Relaxed structures from a DFT study of one Ru atom on free-standing monolayer 1H-MoSe2 with O in place of one Se of the upper face

They can include metastable forms and reference structures, such as a clean host or a free molecule. Learned potentials proposed many of the starting structures, and made any amorphous part.

A slab (Mo27ORuSe53), relaxed in r2SCAN+rVV10:
82
Lattice="14.8664 8.5831 0 -14.8664 8.5831 0 0 0 17" pbc="T T F"
Se -0.002 17.011 6.501
Se -11.555 8.592 6.75
Se 11.553 8.592 6.75
Se -1.688 14.219 6.702
Se 1.685 14.219 6.702
Se -6.598 5.715 6.842
Se 6.596 5.715 6.842
Se -8.296 8.593 6.843
Se -4.978 8.567 6.841
Se 4.975 8.567 6.84
Se 8.293 8.593 6.843
Se -6.639 11.431 6.826
Se -3.333 11.404 6.795
Se -0.001 11.389 6.78
Se 3.33 11.404 6.795
Se 6.636 11.431 6.826
Se -4.983 14.286 6.781
Se 4.98 14.286 6.781
Se -4.91 2.871 6.871
Se 4.907 2.871 6.871
Se -3.285 5.704 6.903
Se 3.283 5.704 6.903
Se -1.66 8.555 6.858
Se 1.658 8.555 6.858
Se -1.564 2.874 7.029
Se 1.562 2.875 7.029
Se -0.001 5.706 6.959
Mo -13.402 9.295 8.323
Mo 13.4 9.295 8.324
Mo -0.001 15.201 8.285
Mo -1.655 12.369 8.42
Mo 1.653 12.37 8.42
Mo -3.29 15.242 8.393
Mo 3.288 15.242 8.393
Mo -8.279 6.667 8.477
Mo -4.972 6.681 8.517
Mo 4.97 6.682 8.517
Mo 8.277 6.667 8.477
Mo -9.968 9.536 8.502
Mo -6.631 9.534 8.493
Mo -3.324 9.537 8.489
Mo -0.001 9.538 8.491
Mo 3.321 9.537 8.489
Mo 6.629 9.534 8.493
Mo 9.965 9.536 8.502
Mo -8.267 12.391 8.503
Mo -4.961 12.392 8.458
Mo 4.959 12.392 8.458
Mo 8.264 12.391 8.503
Mo -3.312 3.821 8.579
Mo 3.31 3.821 8.58
Mo -1.654 6.704 8.571
Mo 1.651 6.704 8.571
Mo -0.001 3.954 8.783
O -0.001 16.907 9.397
Se -1.61 14.315 10.026
Se 1.607 14.315 10.026
Se -11.713 8.546 10.076
Se 11.711 8.546 10.077
Se -8.302 8.571 10.141
Se 8.3 8.571 10.141
Se -6.598 11.447 10.142
Se 6.596 11.447 10.142
Se -3.3 11.465 10.115
Se -0.001 11.469 10.105
Se 3.297 11.465 10.115
Se -4.908 14.31 10.101
Se 4.906 14.31 10.101
Se -6.64 5.721 10.156
Se 6.638 5.722 10.156
Se -3.345 5.769 10.208
Se 3.343 5.77 10.208
Se -4.981 8.6 10.158
Se -1.67 8.646 10.176
Se 1.667 8.646 10.176
Se 4.979 8.6 10.158
Se -9.89 11.418 10.184
Se 9.888 11.418 10.184
Se -0.001 5.902 10.318
Ru 0 1.602 10.404
Se -1.766 3.131 10.498
Se 1.764 3.133 10.499

A slab (Mo27ORuSe53), relaxed in r2SCAN+rVV10:
82
Lattice="14.8664 8.5831 0 -14.8664 8.5831 0 0 0 17" pbc="T T F"
Se 14.861 8.581 6.12
Se -1.664 2.831 6.323
Se 1.663 2.85 6.296
Se 4.971 2.871 6.336
Se -6.606 5.722 6.345
Se -0.003 5.726 6.321
Se 3.307 5.718 6.338
Se -11.567 8.6 6.296
Se -8.261 8.589 6.338
Se 1.652 8.585 6.345
Se 1.619 14.311 6.323
Se 4.957 14.302 6.321
Se -3.306 5.703 6.35
Se 6.621 5.73 6.372
Se 9.952 5.746 6.45
Se 11.57 8.548 6.42
Se -4.951 8.582 6.363
Se -1.66 8.582 6.357
Se 4.957 8.588 6.363
Se 8.262 8.583 6.376
Se -3.303 11.448 6.376
Se -0.015 11.448 6.358
Se 6.602 11.438 6.357
Se 9.906 11.43 6.359
Se -6.594 11.453 6.372
Se 3.285 11.453 6.35
Se -1.68 14.33 6.42
Mo -1.509 0.899 7.942
Mo 1.562 0.903 7.901
Mo 0.023 15.411 7.942
Mo -6.614 3.821 8.008
Mo -3.295 3.788 8.006
Mo 0.008 3.8 7.956
Mo 3.298 3.794 7.983
Mo 6.605 3.814 8.021
Mo -11.572 6.691 7.956
Mo -8.271 6.679 7.992
Mo -4.954 6.665 8.01
Mo -1.649 6.66 8
Mo 1.648 6.665 7.992
Mo 4.942 6.672 8.011
Mo 8.246 6.704 8.05
Mo -9.932 9.543 7.983
Mo -6.618 9.528 8.011
Mo -3.302 9.535 8.029
Mo 0.002 9.528 8.008
Mo 3.294 9.544 8.01
Mo 6.606 9.54 8.029
Mo 9.895 9.543 8.035
Mo -4.938 12.374 8.05
Mo -1.655 12.382 8.035
Mo 1.632 12.419 8.006
Mo 4.942 12.409 8
Mo 11.583 6.688 8.123
O 0.037 0.022 8.963
Se -1.587 2.808 9.627
Se 1.621 2.783 9.606
Se -9.938 5.744 9.64
Se 0.005 5.688 9.64
Se -11.647 8.596 9.606
Se 1.638 14.389 9.627
Se 4.934 2.849 9.656
Se -4.962 2.881 9.673
Se -6.622 5.73 9.661
Se -3.293 5.698 9.662
Se 3.283 5.695 9.653
Se 6.574 5.723 9.682
Se -8.294 8.58 9.653
Se -4.963 8.569 9.671
Se -1.644 8.561 9.668
Se 1.651 8.567 9.661
Se 4.939 8.585 9.671
Se 8.259 8.601 9.708
Se -6.624 11.416 9.682
Se -3.289 11.436 9.708
Se 0.014 11.43 9.673
Se 3.288 11.466 9.662
Se 6.591 11.463 9.668
Se 9.781 5.648 9.814
Se 11.66 8.759 9.753
Se -1.452 14.302 9.753
Ru 11.598 6.696 10.88

A slab (Mo27ORuSe53), relaxed in r2SCAN+rVV10:
82
Lattice="14.8664 8.5831 0 -14.8664 8.5831 0 0 0 17" pbc="T T F"
Se -0.001 0.023 6.314
Se -4.974 2.883 6.511
Se -1.668 2.87 6.49
Se 4.948 2.88 6.536
Se -9.93 5.745 6.519
Se -6.63 5.743 6.529
Se -3.321 5.727 6.523
Se -0.01 5.729 6.519
Se 3.287 5.715 6.54
Se 6.587 5.735 6.528
Se 9.885 5.731 6.494
Se -8.294 8.607 6.54
Se -4.974 8.594 6.527
Se -1.667 8.593 6.521
Se 1.638 8.588 6.529
Se 4.935 8.598 6.528
Se 8.241 8.602 6.512
Se 11.54 8.609 6.463
Se -6.627 11.455 6.528
Se -3.317 11.454 6.512
Se -0.011 11.453 6.511
Se 3.279 11.462 6.523
Se 6.588 11.462 6.521
Se -1.661 14.308 6.463
Se 1.631 14.322 6.49
Se 1.653 2.837 6.551
Se -11.603 8.631 6.551
Mo 11.56 6.698 8.122
Mo 13.256 9.496 8.074
Mo -0.035 15.35 8.074
Mo 1.508 0.894 8.152
Mo -6.623 3.829 8.178
Mo -3.312 3.805 8.172
Mo -0.026 3.814 8.171
Mo 3.316 3.805 8.204
Mo 6.597 3.832 8.195
Mo -8.286 6.692 8.19
Mo -4.969 6.684 8.184
Mo -1.667 6.683 8.176
Mo 1.632 6.679 8.19
Mo 4.94 6.692 8.187
Mo 8.252 6.695 8.169
Mo -9.934 9.587 8.204
Mo -6.621 9.551 8.187
Mo -3.316 9.553 8.178
Mo -0.016 9.551 8.178
Mo 3.283 9.556 8.184
Mo 6.595 9.553 8.178
Mo 9.911 9.552 8.156
Mo -4.963 12.418 8.169
Mo -1.659 12.426 8.156
Mo 1.619 12.43 8.172
Mo 4.933 12.416 8.176
Mo 3.27 15.272 8.171
O 14.778 8.555 9.14
Se -1.637 2.779 9.799
Se -6.626 5.734 9.841
Se -3.312 5.712 9.833
Se -0.029 5.725 9.835
Se 3.293 5.733 9.848
Se 6.606 5.75 9.84
Se 9.925 5.754 9.81
Se -8.275 8.603 9.848
Se -4.964 8.596 9.84
Se -1.668 8.594 9.835
Se 1.633 8.596 9.841
Se 4.942 8.605 9.84
Se 8.265 8.602 9.825
Se 11.617 8.594 9.78
Se 9.904 11.446 9.827
Se -6.605 11.465 9.84
Se -3.305 11.475 9.825
Se -0.023 11.472 9.827
Se 3.271 11.477 9.833
Se 6.589 11.46 9.835
Se 4.923 14.314 9.835
Se -1.636 14.382 9.78
Se 1.568 14.394 9.8
Se 4.953 2.883 9.876
Se 1.6 2.956 9.949
Se -11.526 8.526 9.949
Ru 1.21 0.722 10.686

A slab (Mo27ORuSe53), relaxed in r2SCAN+rVV10:
82
Lattice="14.8664 8.5831 0 -14.8664 8.5831 0 0 0 17" pbc="T T F"
Ru -0.003 15.209 6.157
Se -0.001 0.207 7.056
Se -1.798 14.212 7.309
Se 1.795 14.214 7.31
Se -11.55 8.614 7.415
Se 11.547 8.614 7.415
Se -4.97 2.876 7.5
Se -1.68 2.877 7.452
Se 1.678 2.877 7.452
Se 4.968 2.876 7.5
Se -9.87 5.72 7.478
Se -6.6 5.725 7.523
Se -3.31 5.722 7.519
Se -0.001 5.73 7.494
Se 3.308 5.722 7.518
Se 6.598 5.724 7.523
Se 9.868 5.72 7.478
Se -8.252 8.588 7.511
Se -4.96 8.575 7.531
Se -1.66 8.569 7.518
Se 1.658 8.569 7.518
Se 4.958 8.575 7.53
Se 8.25 8.588 7.51
Se -6.611 11.439 7.517
Se -3.316 11.413 7.498
Se -0.001 11.41 7.458
Se 3.314 11.413 7.498
Se 6.609 11.44 7.516
Mo 0 15.384 8.894
Mo -13.3 9.471 9.008
Mo 13.297 9.471 9.008
Mo -0.001 3.789 9.11
Mo -11.566 6.716 9.074
Mo 11.564 6.716 9.073
Mo -9.936 9.545 9.136
Mo 9.933 9.545 9.136
Mo -1.624 12.389 9.112
Mo 1.621 12.39 9.112
Mo -6.61 3.815 9.176
Mo -3.303 3.796 9.155
Mo 3.301 3.796 9.155
Mo 6.608 3.815 9.177
Mo -8.263 6.68 9.168
Mo -4.953 6.669 9.188
Mo -1.649 6.66 9.173
Mo 1.647 6.66 9.172
Mo 4.952 6.669 9.188
Mo 8.261 6.68 9.168
Mo -6.612 9.538 9.182
Mo -3.304 9.533 9.179
Mo -0.001 9.533 9.158
Mo 3.302 9.533 9.179
Mo 6.61 9.538 9.181
Mo -4.947 12.406 9.153
Mo 4.945 12.406 9.152
O -0.002 17.118 9.956
Se -1.607 2.751 10.749
Se 1.605 2.751 10.749
Se -11.673 8.588 10.737
Se 11.67 8.589 10.737
Se -1.552 14.417 10.65
Se 1.551 14.416 10.651
Se -6.619 5.722 10.838
Se -3.291 5.69 10.832
Se -0.001 5.669 10.811
Se 3.289 5.691 10.832
Se 6.617 5.722 10.838
Se -8.297 8.591 10.82
Se -4.957 8.585 10.843
Se -1.645 8.576 10.828
Se 1.643 8.576 10.828
Se 4.955 8.585 10.842
Se 8.294 8.591 10.82
Se -9.927 11.428 10.819
Se 9.925 11.428 10.819
Se -6.593 11.456 10.829
Se -3.274 11.478 10.806
Se -0.001 11.469 10.794
Se 3.272 11.478 10.805
Se 6.591 11.456 10.828
Se -4.904 14.332 10.789
Se 4.902 14.331 10.789

A slab (Mo27ORuSe53), relaxed in r2SCAN+rVV10:
82
Lattice="14.8664 8.5831 0 -14.8664 8.5831 0 0 0 17" pbc="T T F"
Ru -0.002 2.074 5.946
Se -0.001 0.064 7.451
Se -1.594 2.817 7.695
Se 1.591 2.817 7.695
Se -4.957 2.861 7.699
Se 4.955 2.861 7.699
Se -9.914 5.722 7.691
Se -6.607 5.723 7.711
Se -3.297 5.713 7.716
Se -0.001 5.703 7.719
Se 3.294 5.713 7.716
Se 6.605 5.723 7.711
Se 9.912 5.722 7.691
Se -11.586 8.604 7.679
Se -8.269 8.586 7.708
Se -4.954 8.58 7.717
Se -1.652 8.573 7.721
Se 1.649 8.573 7.721
Se 4.952 8.58 7.717
Se 8.266 8.586 7.708
Se 11.584 8.604 7.679
Se -6.605 11.441 7.708
Se -3.298 11.443 7.707
Se -0.001 11.435 7.701
Se 3.296 11.443 7.707
Se 6.603 11.441 7.709
Se -1.639 14.304 7.665
Se 1.636 14.304 7.665
Mo -11.585 6.689 9.327
Mo 11.583 6.689 9.327
Mo -13.312 9.456 9.315
Mo 13.31 9.456 9.315
Mo -0.001 15.365 9.261
Mo -3.301 3.79 9.355
Mo -0.001 3.811 9.403
Mo 3.299 3.79 9.355
Mo -8.271 6.677 9.361
Mo -4.953 6.669 9.371
Mo -1.645 6.662 9.379
Mo 1.643 6.662 9.379
Mo 4.95 6.669 9.371
Mo 8.269 6.677 9.361
Mo -9.937 9.539 9.354
Mo -6.614 9.535 9.368
Mo -3.302 9.54 9.372
Mo -0.001 9.537 9.373
Mo 3.3 9.54 9.372
Mo 6.612 9.535 9.368
Mo 9.935 9.539 9.354
Mo -8.26 12.394 9.363
Mo -4.948 12.404 9.359
Mo -1.638 12.414 9.35
Mo 1.636 12.414 9.35
Mo 4.946 12.404 9.359
Mo 8.258 12.394 9.363
O -0.001 17.139 10.295
Se -1.633 2.77 11.009
Se 1.63 2.77 11.008
Se 4.946 2.854 11.018
Se -6.617 5.72 11.021
Se -3.301 5.692 11.025
Se 3.299 5.692 11.025
Se 6.614 5.72 11.021
Se -11.635 8.577 10.998
Se -8.285 8.585 11.017
Se -4.958 8.582 11.026
Se -1.654 8.581 11.031
Se 1.651 8.581 11.031
Se 4.956 8.582 11.027
Se 8.282 8.585 11.018
Se 11.633 8.577 10.998
Se -6.603 11.448 11.02
Se 6.601 11.448 11.02
Se 9.919 11.437 11.018
Se -3.289 11.466 11.018
Se -0.001 11.462 11.018
Se 3.286 11.466 11.018
Se -4.926 14.319 11.006
Se 4.924 14.319 11.006
Se -1.594 14.379 10.973
Se 1.592 14.379 10.973
Se -0.001 5.715 11.054

A slab (Mo27ORuSe53, net moment 2 μB), relaxed in r2SCAN+rVV10:
82
Lattice="14.8664 8.5831 0 -14.8664 8.5831 0 0 0 17" pbc="T T F"
Se -1.674 3.143 6.526
Se 1.679 2.813 6.794
Se 4.96 2.864 6.833
Se -9.888 5.709 6.806
Se -6.601 5.743 6.805
Se 3.297 5.713 6.827
Se -3.331 5.798 6.795
Se 0.019 5.775 6.801
Se -11.535 8.569 6.807
Se -8.24 8.595 6.816
Se -4.944 8.634 6.842
Se -1.656 8.632 6.845
Se 1.637 8.605 6.834
Se 4.934 8.565 6.831
Se 3.298 11.434 6.838
Se 6.598 11.434 6.814
Se 9.872 11.433 6.804
Se 1.676 14.27 6.808
Se 0.017 17.149 6.755
Se 6.606 5.716 6.859
Se 11.445 8.516 6.86
Se 8.224 8.559 6.866
Se -6.597 11.464 6.869
Se -3.281 11.499 6.906
Se -0.024 11.483 6.888
Se -4.941 14.308 6.931
Se -1.639 14.395 7.035
Mo -1.719 1.224 8.13
Mo -0.008 3.808 8.393
Mo -3.321 3.852 8.405
Mo -6.617 3.832 8.461
Mo 3.28 3.795 8.477
Mo 6.591 3.811 8.514
Mo -8.247 6.682 8.467
Mo -4.964 6.708 8.476
Mo -1.656 6.697 8.464
Mo 1.654 6.687 8.481
Mo 4.935 6.661 8.499
Mo 8.229 6.654 8.549
Mo -13.194 9.458 8.456
Mo -9.895 9.527 8.477
Mo -6.61 9.541 8.502
Mo 0.003 9.55 8.515
Mo 3.295 9.527 8.494
Mo 6.568 9.536 8.49
Mo -3.3 9.562 8.526
Mo 9.845 9.551 8.521
Mo 1.676 12.399 8.517
Mo 4.965 12.394 8.477
Mo 3.333 15.228 8.471
Mo -4.967 12.392 8.564
Mo -1.636 12.422 8.588
Mo 0.237 15.261 8.585
Mo 11.445 6.674 8.709
O -14.341 8.304 9.738
Ru 13.451 8.457 9.765
Se -1.658 2.846 10.029
Se 1.594 2.791 10.088
Se 4.923 2.844 10.145
Se -4.954 2.914 10.109
Se -9.877 5.718 10.131
Se -6.606 5.732 10.128
Se -3.307 5.726 10.106
Se -0.005 5.692 10.094
Se 3.274 5.696 10.146
Se -11.533 8.564 10.126
Se -8.26 8.572 10.144
Se 6.611 11.457 10.136
Se 6.555 5.707 10.183
Se -4.96 8.587 10.162
Se -1.647 8.573 10.161
Se 1.651 8.574 10.158
Se 4.93 8.572 10.154
Se 8.17 8.597 10.17
Se -6.644 11.42 10.185
Se -3.298 11.443 10.22
Se 0.033 11.438 10.197
Se 3.333 11.428 10.152
Se 1.788 14.257 10.232
Se -5.067 14.23 10.278
Se -1.568 14.349 10.272
Se 11.157 8.471 10.474

A slab (Mo27ORuSe53, net moment 2 μB), relaxed in r2SCAN+rVV10:
82
Lattice="14.8664 8.5831 0 -14.8664 8.5831 0 0 0 17" pbc="T T F"
Se -14.581 8.426 6.451
Se 1.904 14.126 6.583
Se -11.442 8.604 6.742
Se 11.365 8.568 6.707
Se -1.691 14.387 6.73
Se -9.778 5.694 6.78
Se 9.724 5.678 6.757
Se -8.228 8.613 6.848
Se -0.009 11.442 6.791
Se 3.371 11.363 6.808
Se -3.329 11.493 6.829
Se -4.931 2.926 6.906
Se 4.885 2.9 6.904
Se -6.55 5.749 6.876
Se -3.284 5.745 6.95
Se 3.235 5.697 6.944
Se 6.515 5.722 6.896
Se 4.937 8.542 6.884
Se -4.949 8.63 6.871
Se -1.671 8.607 6.9
Se 1.634 8.573 6.887
Se 8.208 8.599 6.883
Se 6.644 11.421 6.859
Se -6.665 11.462 6.874
Se 1.536 2.89 6.982
Se -0.045 5.745 6.951
Se -1.658 2.623 7.482
Mo 13.334 8.156 8.166
Mo 0.379 15.131 8.199
Mo -11.47 6.643 8.376
Mo 11.258 6.662 8.412
Mo -13.134 9.368 8.416
Mo 1.707 12.377 8.409
Mo -1.638 12.48 8.416
Mo -6.614 3.837 8.54
Mo -8.224 6.695 8.495
Mo 8.194 6.664 8.53
Mo -9.904 9.533 8.503
Mo 3.306 9.526 8.524
Mo 6.574 9.526 8.54
Mo -6.612 9.568 8.526
Mo -3.317 9.619 8.525
Mo -0.005 9.597 8.516
Mo 9.846 9.614 8.532
Mo -4.993 12.442 8.501
Mo 4.982 12.391 8.471
Mo 3.236 3.791 8.598
Mo 6.558 3.823 8.553
Mo -1.658 6.746 8.613
Mo 1.615 6.715 8.596
Mo 4.899 6.668 8.577
Mo -4.948 6.755 8.558
Mo -3.425 3.927 8.685
Mo -0.05 4.015 8.751
Ru -0.731 1.435 9.424
O 0.332 16.849 9.393
Se -1.574 14.586 9.875
Se -9.886 5.723 10.109
Se -11.547 8.498 10.119
Se 11.653 8.682 10.086
Se 3.314 11.462 10.129
Se -3.263 11.575 10.134
Se 0.001 11.562 10.102
Se 1.762 14.285 10.06
Se 6.559 5.722 10.218
Se 9.834 5.727 10.214
Se -6.616 5.763 10.187
Se -8.261 8.592 10.171
Se 4.929 8.59 10.215
Se 8.237 8.589 10.19
Se -4.959 8.675 10.2
Se -1.664 8.708 10.205
Se 1.638 8.666 10.204
Se -9.946 11.414 10.208
Se -6.621 11.469 10.182
Se 6.579 11.458 10.174
Se 1.56 2.696 10.255
Se 3.255 5.709 10.25
Se -3.36 5.87 10.289
Se 9.823 11.462 10.257
Se -0.005 5.914 10.351
Se -1.754 3.274 10.549

A slab (Mo27ORuSe53, net moment 2 μB), relaxed in r2SCAN+rVV10:
82
Lattice="14.8664 8.5831 0 -14.8664 8.5831 0 0 0 17" pbc="T T F"
Se -14.654 8.497 6.632
Se 1.832 14.212 6.804
Se -1.623 3.083 6.883
Se 9.683 5.603 6.877
Se -9.806 5.697 6.934
Se 0.012 5.94 6.901
Se 11.336 8.459 6.862
Se -11.414 8.562 6.851
Se -4.945 2.865 6.954
Se 1.634 2.904 6.974
Se 4.935 2.866 6.959
Se -6.556 5.731 6.977
Se 6.502 5.703 6.98
Se -3.288 5.797 6.982
Se 3.264 5.751 6.977
Se -8.217 8.578 6.969
Se -4.942 8.619 6.987
Se 4.928 8.586 6.981
Se 8.179 8.553 6.982
Se -1.663 8.683 6.985
Se 1.652 8.668 6.984
Se -6.662 11.409 6.985
Se 3.347 11.437 6.965
Se 6.635 11.434 6.975
Se -3.322 11.498 6.982
Se -0.011 11.508 6.962
Se -1.677 14.416 6.976
Ru -0.662 1.559 8.433
Mo 13.167 8.127 8.475
Mo -13.085 9.373 8.488
Mo 0.335 15.221 8.464
Mo -6.576 3.817 8.629
Mo 3.296 3.825 8.615
Mo 6.554 3.797 8.642
Mo -3.313 3.853 8.605
Mo -0.026 4.131 8.586
Mo 11.17 6.546 8.586
Mo 8.156 6.613 8.635
Mo -11.478 6.663 8.553
Mo -8.216 6.673 8.625
Mo -4.932 6.717 8.644
Mo 4.894 6.687 8.648
Mo -1.625 6.78 8.637
Mo 1.635 6.761 8.639
Mo -9.894 9.529 8.61
Mo -6.609 9.528 8.649
Mo 6.572 9.529 8.64
Mo -3.313 9.606 8.649
Mo -0.001 9.626 8.64
Mo 3.311 9.57 8.645
Mo 9.842 9.551 8.606
Mo -5.029 12.385 8.638
Mo 1.69 12.432 8.598
Mo 4.992 12.404 8.62
Mo -1.655 12.476 8.611
O -14.592 8.44 9.532
Se -1.615 14.535 10.127
Se 1.586 2.8 10.158
Se -1.574 2.929 10.209
Se 4.905 2.842 10.289
Se -4.923 2.85 10.277
Se -9.869 5.728 10.265
Se -6.573 5.725 10.292
Se 3.251 5.718 10.295
Se 6.514 5.702 10.309
Se -3.276 5.754 10.279
Se 0.008 5.879 10.344
Se 11.457 8.505 10.259
Se -11.547 8.55 10.259
Se -8.26 8.573 10.292
Se -4.942 8.613 10.313
Se 4.932 8.593 10.313
Se 8.217 8.564 10.274
Se -1.654 8.676 10.305
Se 1.647 8.665 10.304
Se -6.66 11.419 10.306
Se 6.629 11.45 10.287
Se -3.298 11.53 10.288
Se 3.323 11.482 10.283
Se -0.001 11.554 10.275
Se 1.755 14.336 10.276
Se 9.732 5.641 10.368

A slab (Mo27ORuSe53), relaxed in r2SCAN+rVV10:
82
Lattice="14.8664 8.5831 0 -14.8664 8.5831 0 0 0 17" pbc="T T F"
Se 0.445 16.713 6.471
Se -1.842 3.496 6.645
Se 1.639 2.842 6.821
Se 0.003 5.951 6.916
Se -11.38 8.5 6.883
Se 3.305 5.746 7.002
Se -9.884 11.437 6.994
Se 1.722 14.146 7.01
Se -1.667 14.253 7.049
Ru -0.717 1.505 7.116
Se -6.616 5.733 7.105
Se 6.615 5.728 7.065
Se -3.397 5.885 7.063
Se -8.213 8.573 7.073
Se -4.971 8.629 7.118
Se 1.658 8.641 7.077
Se 4.953 8.585 7.082
Se 8.259 8.586 7.095
Se 11.629 8.628 7.129
Se -1.679 8.659 7.091
Se -6.603 11.448 7.087
Se -0.009 11.435 7.1
Se 3.322 11.415 7.097
Se 6.598 11.431 7.095
Se -3.313 11.452 7.111
Se 9.852 11.455 7.058
Se -4.95 14.304 7.092
Se 5.006 14.253 7.057
Mo -0.071 3.982 8.415
Mo -13.173 9.332 8.361
Mo 3.266 3.778 8.58
Mo -3.385 3.906 8.649
Mo 0.068 15.231 8.568
Mo 3.322 15.24 8.645
Mo 6.584 3.811 8.708
Mo -8.27 6.676 8.744
Mo -1.655 6.726 8.697
Mo 1.641 6.692 8.672
Mo 4.939 6.659 8.707
Mo 8.261 6.673 8.743
Mo -9.922 9.524 8.663
Mo 6.596 9.526 8.75
Mo 9.913 9.566 8.735
Mo -3.286 15.25 8.744
Mo -4.992 6.728 8.777
Mo -0.004 9.547 8.758
Mo 3.312 9.529 8.757
Mo -6.623 9.559 8.764
Mo -3.318 9.566 8.782
Mo -4.968 12.402 8.758
Mo -1.649 12.403 8.758
Mo 1.664 12.361 8.752
Mo 4.956 12.384 8.756
Mo 8.239 12.398 8.752
Mo 13.267 9.256 8.911
O 0.108 17.053 9.51
Se 1.503 2.721 10.04
Se -1.624 2.846 10.178
Se 4.862 2.854 10.304
Se 3.256 5.636 10.302
Se -0.005 5.666 10.286
Se -11.674 8.593 10.251
Se 1.639 14.355 10.326
Se -4.937 2.893 10.379
Se -6.636 5.727 10.419
Se -3.298 5.738 10.374
Se 6.58 5.709 10.375
Se 1.651 8.547 10.39
Se 4.949 8.54 10.401
Se -8.317 8.602 10.384
Se -4.981 8.618 10.445
Se -1.652 8.581 10.412
Se 8.261 8.588 10.393
Se 0 11.447 10.422
Se 3.308 11.434 10.426
Se 6.601 11.431 10.417
Se -6.653 11.47 10.407
Se -3.308 11.478 10.432
Se -4.949 14.306 10.403
Se 4.919 14.321 10.379
Se -1.561 14.373 10.357
Se 11.463 8.517 10.529

A slab (Mo27ORuSe53), relaxed in r2SCAN+rVV10:
82
Lattice="14.8664 8.5831 0 -14.8664 8.5831 0 0 0 17" pbc="T T F"
Se -14.832 8.563 6.62
Se -1.552 3.296 6.665
Se 11.235 8.278 6.664
Se -4.951 2.858 6.848
Se -11.526 8.595 6.844
Se 1.659 14.267 6.844
Se 1.664 2.871 6.929
Se 4.959 2.871 6.941
Se -9.895 5.712 6.869
Se -6.598 5.741 6.876
Se -3.306 5.831 6.884
Se 8.164 8.53 6.884
Se -8.244 8.594 6.908
Se -4.95 8.625 6.936
Se 4.922 8.556 6.936
Se -0.007 11.436 6.941
Se 3.302 11.425 6.908
Se 6.595 11.426 6.876
Se -1.655 14.289 6.929
Se 3.304 5.715 6.965
Se 6.584 5.697 6.951
Se 0.056 5.792 6.967
Se -1.642 8.615 6.951
Se 1.652 8.592 6.957
Se -6.616 11.438 6.957
Se -3.298 11.447 6.965
Se -4.989 14.221 6.967
Ru -1.975 1.14 7.451
Mo -6.606 3.814 8.506
Mo -3.268 3.885 8.468
Mo -11.565 6.677 8.502
Mo -8.257 6.672 8.541
Mo -13.204 9.475 8.471
Mo 9.868 9.471 8.468
Mo 4.96 12.397 8.541
Mo 0.058 15.28 8.471
Mo 3.303 3.793 8.61
Mo 0.03 3.852 8.601
Mo -4.964 6.7 8.561
Mo -1.648 6.709 8.597
Mo 1.678 6.704 8.633
Mo 4.95 6.662 8.617
Mo 8.232 6.655 8.597
Mo -9.91 9.521 8.563
Mo -6.617 9.532 8.6
Mo -3.295 9.548 8.617
Mo 0.007 9.548 8.617
Mo 3.302 9.546 8.6
Mo 6.582 9.532 8.561
Mo -8.266 12.385 8.617
Mo -4.967 12.36 8.633
Mo -1.634 12.408 8.61
Mo 1.666 12.404 8.563
Mo -3.321 15.214 8.601
Mo -1.401 0.808 9.469
O -14.627 8.444 9.538
Se -4.924 2.842 10.098
Se 1.634 2.761 10.214
Se -9.924 5.729 10.183
Se -6.613 5.698 10.193
Se -3.327 5.725 10.203
Se -11.599 8.559 10.183
Se -8.277 8.551 10.229
Se 8.245 8.601 10.203
Se 3.322 11.475 10.229
Se 6.625 11.46 10.193
Se 1.654 14.348 10.183
Se -1.575 14.37 10.214
Se 3.309 5.698 10.283
Se 6.601 5.713 10.276
Se 0.017 5.751 10.264
Se -4.964 8.575 10.253
Se -1.647 8.592 10.276
Se 1.666 8.612 10.284
Se 4.958 8.593 10.253
Se -9.918 11.404 10.256
Se -6.626 11.416 10.284
Se -3.281 11.451 10.283
Se 0.03 11.47 10.256
Se -4.973 14.276 10.264
Se -1.682 3.056 10.38
Se 11.379 8.511 10.38

A slab (Mo27ORuSe53, net moment 2 μB), relaxed in r2SCAN+rVV10:
82
Lattice="14.8664 8.5831 0 -14.8664 8.5831 0 0 0 17" pbc="T T F"
Se -0.001 0.164 6.427
Se -1.677 2.896 6.721
Se 1.675 2.896 6.721
Se -4.949 2.856 6.778
Se 4.947 2.856 6.778
Se -6.588 5.716 6.789
Se 3.281 5.75 6.793
Se 6.585 5.716 6.789
Se -3.284 5.75 6.793
Se -0.001 5.777 6.789
Se -11.558 8.538 6.805
Se 11.556 8.538 6.806
Se -8.267 8.585 6.804
Se -4.944 8.595 6.836
Se 4.942 8.594 6.836
Se 8.265 8.585 6.804
Se -6.609 11.435 6.822
Se 6.607 11.435 6.823
Se -1.623 8.649 6.894
Se 1.621 8.649 6.894
Se -3.283 11.46 6.93
Se 3.28 11.46 6.93
Se -4.969 14.283 6.864
Se 4.968 14.283 6.864
Se -1.686 14.279 7.017
Se 1.683 14.279 7.017
Se -0.001 11.567 7.132
Mo -1.568 0.966 8.322
Mo 1.566 0.965 8.322
Mo -3.294 3.817 8.427
Mo -0.001 3.821 8.386
Mo 3.291 3.817 8.427
Mo -0.002 15.613 8.351
Mo -6.581 3.807 8.453
Mo 6.578 3.807 8.452
Mo -8.213 6.676 8.462
Mo -4.944 6.66 8.459
Mo -1.649 6.682 8.482
Mo 1.647 6.682 8.482
Mo 4.941 6.66 8.459
Mo 8.211 6.676 8.462
Mo -9.94 9.548 8.451
Mo -6.632 9.528 8.477
Mo -3.328 9.518 8.543
Mo 3.326 9.518 8.544
Mo 6.63 9.528 8.477
Mo 9.938 9.548 8.451
Mo -5.007 12.362 8.535
Mo 5.005 12.362 8.535
Mo -11.479 6.683 8.566
Mo 11.477 6.682 8.568
Mo -0.001 9.544 8.617
Mo -1.835 12.369 8.783
Mo 1.834 12.369 8.783
O -0.001 0.168 9.351
Se -1.61 2.818 10.043
Se 1.608 2.818 10.043
Ru -0.003 14.188 9.965
Se -4.919 2.865 10.104
Se 4.917 2.864 10.104
Se -6.57 5.705 10.118
Se -3.293 5.693 10.115
Se -0.001 5.678 10.107
Se 3.291 5.692 10.115
Se 6.567 5.705 10.118
Se -5.007 8.532 10.146
Se 5.005 8.531 10.146
Se -8.295 8.588 10.12
Se 8.293 8.588 10.12
Se -11.664 8.656 10.094
Se 11.662 8.656 10.094
Se -6.692 11.418 10.149
Se 6.69 11.418 10.149
Se -9.752 5.716 10.165
Se 9.749 5.716 10.165
Se -1.677 8.536 10.205
Se 1.675 8.536 10.205
Se -3.493 11.311 10.293
Se 3.491 11.311 10.294
Se -0.001 11.427 10.345
Se -2.255 14.147 10.573
Se 2.251 14.148 10.569
